Relaxed structures from a DFT study of SiBr3I adsorbed on Si-terminated C54-TiSi2(111)

They can include metastable forms and reference structures, such as a clean host or a free molecule. Learned potentials proposed many of the starting structures, and made any amorphous part.

A slab (Br3ISi49Ti24), relaxed in rev-vdW-DF2 with the first 30 atoms held:
77
Lattice="11.8869 0 0 -3.2621 11.4608 0 0 0 25" pbc="T T F"
Si 0.07 2.651 6
Si 6.014 2.651 6
Si 2.945 6.471 6
Si 8.889 6.471 6
Si -0.123 10.292 6
Si 5.82 10.292 6
Si 3.042 1.896 6.934
Si 8.986 1.896 6.934
Si -0.026 5.716 6.934
Si 5.917 5.716 6.934
Si 2.849 9.536 6.934
Si 8.792 9.536 6.934
Ti 5.072 0.384 7.256
Ti 11.016 0.384 7.256
Ti 2.004 4.204 7.256
Ti 7.947 4.204 7.256
Ti -1.065 8.024 7.256
Ti 4.879 8.024 7.256
Ti -0.968 3.448 8.19
Ti 4.975 3.448 8.19
Ti 1.907 7.269 8.19
Ti 7.85 7.269 8.19
Ti -1.162 11.089 8.19
Ti 4.782 11.089 8.19
Si 1.062 1.936 8.512
Si 7.005 1.936 8.512
Si 3.937 5.757 8.512
Si 9.88 5.757 8.512
Si 0.868 9.577 8.512
Si 6.812 9.577 8.512
Si 3.995 1.213 9.457
Si 9.941 1.21 9.459
Si 0.928 5.033 9.457
Si 6.873 5.031 9.458
Si -2.14 8.852 9.458
Si 3.803 8.851 9.46
Si 2.92 3.454 9.735
Si 8.864 3.453 9.734
Si -0.149 7.274 9.734
Si 5.795 7.272 9.737
Si 2.724 11.094 9.736
Si 8.67 11.094 9.737
Si -0.049 2.703 10.539
Si 5.891 2.701 10.529
Si 2.824 6.522 10.541
Si 8.77 6.523 10.539
Si -0.244 10.344 10.528
Si 5.703 10.345 10.543
Ti 1.992 1.183 11.128
Ti 7.935 1.187 11.132
Ti -1.077 5.005 11.126
Ti 4.868 5.004 11.129
Ti 1.797 8.826 11.132
Ti 7.742 8.824 11.127
Ti 4.928 0.453 11.908
Ti 10.867 0.45 11.901
Ti 1.853 4.271 11.897
Ti 7.806 4.276 11.896
Ti -1.214 8.09 11.899
Ti 4.733 8.089 11.903
Si 3.621 10.39 12.248
Si 3.806 2.753 12.256
Si 9.751 2.753 12.264
Si 0.738 6.571 12.263
Si 6.682 6.571 12.267
Si -2.338 10.392 12.27
Si 0.201 2.605 12.9
Si 6.137 2.634 12.884
Si 3.073 6.429 12.9
Si 9.018 6.43 12.9
Si -0.003 10.243 12.88
Si 5.954 10.246 12.905
Br 5.432 0.312 15.828
Br 1.856 0.814 15.853
I 4.099 3.888 16.111
Si 3.782 1.534 16.689
Br 3.772 1.282 18.889

A slab (Br3ISi49Ti24), relaxed in rev-vdW-DF2 with the first 30 atoms held:
77
Lattice="11.8869 0 0 -3.2621 11.4608 0 0 0 25" pbc="T T F"
Si 0.07 2.651 6
Si 6.014 2.651 6
Si 2.945 6.471 6
Si 8.889 6.471 6
Si -0.123 10.292 6
Si 5.82 10.292 6
Si 3.042 1.896 6.934
Si 8.986 1.896 6.934
Si -0.026 5.716 6.934
Si 5.917 5.716 6.934
Si 2.849 9.536 6.934
Si 8.792 9.536 6.934
Ti 5.072 0.384 7.256
Ti 11.016 0.384 7.256
Ti 2.004 4.204 7.256
Ti 7.947 4.204 7.256
Ti -1.065 8.024 7.256
Ti 4.879 8.024 7.256
Ti -0.968 3.448 8.19
Ti 4.975 3.448 8.19
Ti 1.907 7.269 8.19
Ti 7.85 7.269 8.19
Ti -1.162 11.089 8.19
Ti 4.782 11.089 8.19
Si 1.062 1.936 8.512
Si 7.005 1.936 8.512
Si 3.937 5.757 8.512
Si 9.88 5.757 8.512
Si 0.868 9.577 8.512
Si 6.812 9.577 8.512
Si 3.997 1.211 9.458
Si 9.941 1.21 9.458
Si 0.929 5.031 9.459
Si 6.874 5.031 9.459
Si -2.14 8.851 9.459
Si 3.804 8.851 9.457
Si 2.92 3.453 9.737
Si 8.864 3.451 9.736
Si -0.149 7.272 9.735
Si 5.796 7.272 9.736
Si 2.728 11.092 9.735
Si 8.67 11.094 9.736
Si -0.049 2.701 10.54
Si 5.893 2.704 10.534
Si 2.827 6.523 10.541
Si 8.77 6.523 10.54
Si -0.245 10.344 10.533
Si 5.7 10.342 10.537
Ti 1.993 1.184 11.13
Ti 7.935 1.184 11.125
Ti -1.076 5.003 11.128
Ti 4.868 5.005 11.128
Ti 1.796 8.824 11.121
Ti 7.741 8.825 11.13
Ti 10.867 0.45 11.901
Ti 4.923 0.453 11.895
Ti 1.855 4.269 11.902
Ti 7.801 4.272 11.899
Ti -1.212 8.089 11.9
Ti 4.732 8.09 11.899
Si 3.808 2.755 12.265
Si 9.747 2.751 12.267
Si 0.74 6.573 12.262
Si 6.681 6.571 12.264
Si -2.33 10.393 12.265
Si 3.609 10.393 12.257
Si 0.198 2.606 12.901
Si 6.143 2.61 12.893
Si 3.077 6.424 12.902
Si 9.016 6.428 12.9
Si 0.007 10.241 12.89
Si 5.942 10.253 12.898
Br 7.7 0.962 15.928
I 2.565 9.102 15.853
Br 4.092 1.042 16.062
Si 2.637 11.389 16.718
Br 2.721 11.381 18.93

A slab (Br3ISi49Ti24), relaxed in rev-vdW-DF2 with the first 30 atoms held:
77
Lattice="11.8869 0 0 -3.2621 11.4608 0 0 0 25" pbc="T T F"
Si 0.07 2.651 6
Si 6.014 2.651 6
Si 2.945 6.471 6
Si 8.889 6.471 6
Si -0.123 10.292 6
Si 5.82 10.292 6
Si 3.042 1.896 6.934
Si 8.986 1.896 6.934
Si -0.026 5.716 6.934
Si 5.917 5.716 6.934
Si 2.849 9.536 6.934
Si 8.792 9.536 6.934
Ti 5.072 0.384 7.256
Ti 11.016 0.384 7.256
Ti 2.004 4.204 7.256
Ti 7.947 4.204 7.256
Ti -1.065 8.024 7.256
Ti 4.879 8.024 7.256
Ti -0.968 3.448 8.19
Ti 4.975 3.448 8.19
Ti 1.907 7.269 8.19
Ti 7.85 7.269 8.19
Ti -1.162 11.089 8.19
Ti 4.782 11.089 8.19
Si 1.062 1.936 8.512
Si 7.005 1.936 8.512
Si 3.937 5.757 8.512
Si 9.88 5.757 8.512
Si 0.868 9.577 8.512
Si 6.812 9.577 8.512
Si 3.992 1.216 9.459
Si 9.94 1.212 9.453
Si 0.915 5.041 9.457
Si 6.87 5.032 9.458
Si -2.142 8.852 9.456
Si 3.804 8.852 9.457
Si 2.906 3.467 9.749
Si 8.865 3.457 9.735
Si -0.149 7.279 9.742
Si 5.798 7.273 9.726
Si 2.723 11.093 9.737
Si 8.668 11.091 9.726
Si -0.043 2.718 10.52
Si 5.905 2.712 10.542
Si 2.815 6.516 10.508
Si 8.77 6.523 10.542
Si -0.245 10.337 10.545
Si 5.699 10.342 10.54
Ti 1.988 1.181 11.126
Ti 7.935 1.182 11.123
Ti -1.08 5.004 11.141
Ti 4.863 5.013 11.137
Ti 1.799 8.822 11.133
Ti 7.74 8.824 11.119
Ti 4.932 0.44 11.905
Ti 10.856 0.432 11.888
Ti 7.799 4.27 11.897
Ti -1.225 8.092 11.9
Ti 4.758 8.111 11.879
Ti 1.868 4.271 12.005
Si 3.841 2.736 12.197
Si 9.737 2.746 12.259
Si 0.719 6.587 12.277
Si 6.681 6.573 12.259
Si -2.329 10.39 12.253
Si 3.617 10.39 12.264
Si 3.054 6.532 12.839
Si 0.17 2.517 12.853
Si 6.161 2.591 12.905
Si 9.014 6.424 12.905
Si 5.953 10.245 12.905
Si 0.005 10.252 12.907
I 1.849 3.91 15.131
Br 5.484 5.175 15.758
Br 2.745 7.465 16.416
Si 3.407 5.343 16.527
Br 3.31 4.643 18.632

A slab (Br3ISi49Ti24), relaxed in rev-vdW-DF2 with the first 30 atoms held:
77
Lattice="11.8869 0 0 -3.2621 11.4608 0 0 0 25" pbc="T T F"
Si 0.07 2.651 6
Si 6.014 2.651 6
Si 2.945 6.471 6
Si 8.889 6.471 6
Si -0.123 10.292 6
Si 5.82 10.292 6
Si 3.042 1.896 6.934
Si 8.986 1.896 6.934
Si -0.026 5.716 6.934
Si 5.917 5.716 6.934
Si 2.849 9.536 6.934
Si 8.792 9.536 6.934
Ti 5.072 0.384 7.256
Ti 11.016 0.384 7.256
Ti 2.004 4.204 7.256
Ti 7.947 4.204 7.256
Ti -1.065 8.024 7.256
Ti 4.879 8.024 7.256
Ti -0.968 3.448 8.19
Ti 4.975 3.448 8.19
Ti 1.907 7.269 8.19
Ti 7.85 7.269 8.19
Ti -1.162 11.089 8.19
Ti 4.782 11.089 8.19
Si 1.062 1.936 8.512
Si 7.005 1.936 8.512
Si 3.937 5.757 8.512
Si 9.88 5.757 8.512
Si 0.868 9.577 8.512
Si 6.812 9.577 8.512
Si 3.997 1.21 9.459
Si 9.94 1.211 9.457
Si 0.93 5.03 9.457
Si 6.872 5.032 9.458
Si -2.139 8.852 9.458
Si 3.804 8.851 9.459
Si 2.921 3.453 9.736
Si 8.865 3.452 9.734
Si -0.148 7.272 9.736
Si 5.795 7.273 9.737
Si 2.726 11.092 9.735
Si 8.67 11.093 9.736
Si -0.05 2.701 10.538
Si 5.891 2.703 10.531
Si 2.827 6.522 10.541
Si 8.768 6.526 10.536
Si -0.242 10.343 10.54
Si 5.701 10.344 10.541
Ti 1.992 1.184 11.129
Ti 7.933 1.184 11.124
Ti -1.077 5.004 11.121
Ti 4.869 5.004 11.131
Ti 1.799 8.824 11.128
Ti 7.742 8.826 11.127
Ti 4.925 0.448 11.9
Ti 10.869 0.451 11.9
Ti 1.855 4.27 11.9
Ti 7.799 4.273 11.896
Ti -1.212 8.093 11.898
Ti 4.731 8.09 11.903
Si 3.805 2.752 12.267
Si 9.749 2.754 12.254
Si 0.734 6.571 12.268
Si 6.685 6.575 12.264
Si -2.331 10.392 12.265
Si 3.615 10.393 12.264
Si 0.195 2.612 12.899
Si 6.142 2.603 12.887
Si 3.072 6.427 12.901
Si 9.023 6.426 12.896
Si 0.004 10.248 12.9
Si 5.951 10.248 12.902
Br 8.699 1.608 15.801
I -1.117 4.809 15.977
Br 6.957 4.766 16.074
Si 8.756 3.631 16.713
Br 8.751 3.44 18.918

A slab (Br3ISi49Ti24), relaxed in rev-vdW-DF2 with the first 30 atoms held:
77
Lattice="11.8869 0 0 -3.2621 11.4608 0 0 0 25" pbc="T T F"
Si 0.07 2.651 6
Si 6.014 2.651 6
Si 2.945 6.471 6
Si 8.889 6.471 6
Si -0.123 10.292 6
Si 5.82 10.292 6
Si 3.042 1.896 6.934
Si 8.986 1.896 6.934
Si -0.026 5.716 6.934
Si 5.917 5.716 6.934
Si 2.849 9.536 6.934
Si 8.792 9.536 6.934
Ti 5.072 0.384 7.256
Ti 11.016 0.384 7.256
Ti 2.004 4.204 7.256
Ti 7.947 4.204 7.256
Ti -1.065 8.024 7.256
Ti 4.879 8.024 7.256
Ti -0.968 3.448 8.19
Ti 4.975 3.448 8.19
Ti 1.907 7.269 8.19
Ti 7.85 7.269 8.19
Ti -1.162 11.089 8.19
Ti 4.782 11.089 8.19
Si 1.062 1.936 8.512
Si 7.005 1.936 8.512
Si 3.937 5.757 8.512
Si 9.88 5.757 8.512
Si 0.868 9.577 8.512
Si 6.812 9.577 8.512
Si 3.997 1.21 9.459
Si 9.938 1.213 9.457
Si 0.929 5.031 9.458
Si 6.871 5.032 9.457
Si -2.141 8.851 9.46
Si 3.804 8.852 9.458
Si 2.921 3.453 9.734
Si 8.863 3.453 9.735
Si -0.149 7.272 9.737
Si 5.795 7.273 9.734
Si 2.727 11.094 9.737
Si 8.668 11.094 9.736
Si -0.052 2.701 10.53
Si 5.894 2.703 10.539
Si 2.826 6.523 10.539
Si 8.768 6.522 10.541
Si -0.241 10.345 10.543
Si 5.699 10.344 10.528
Ti 1.991 1.187 11.132
Ti 7.936 1.183 11.128
Ti -1.076 5.004 11.129
Ti 4.867 5.005 11.126
Ti 1.799 8.824 11.127
Ti 7.741 8.826 11.132
Ti 4.923 0.45 11.901
Ti 10.871 0.453 11.908
Ti 1.863 4.276 11.896
Ti 7.796 4.271 11.897
Ti -1.21 8.089 11.903
Ti 4.729 8.09 11.899
Si -2.322 10.39 12.248
Si 3.807 2.753 12.264
Si 9.749 2.753 12.255
Si 0.738 6.571 12.267
Si 6.681 6.571 12.263
Si 3.605 10.392 12.269
Si 0.194 2.634 12.885
Si 6.144 2.605 12.899
Si 3.075 6.43 12.9
Si 9.017 6.429 12.9
Si 0.01 10.246 12.905
Si 5.94 10.243 12.88
Br 11.372 0.323 15.831
Br 7.791 0.803 15.859
I 10.016 3.89 16.111
Si 9.714 1.535 16.691
Br 9.709 1.284 18.891
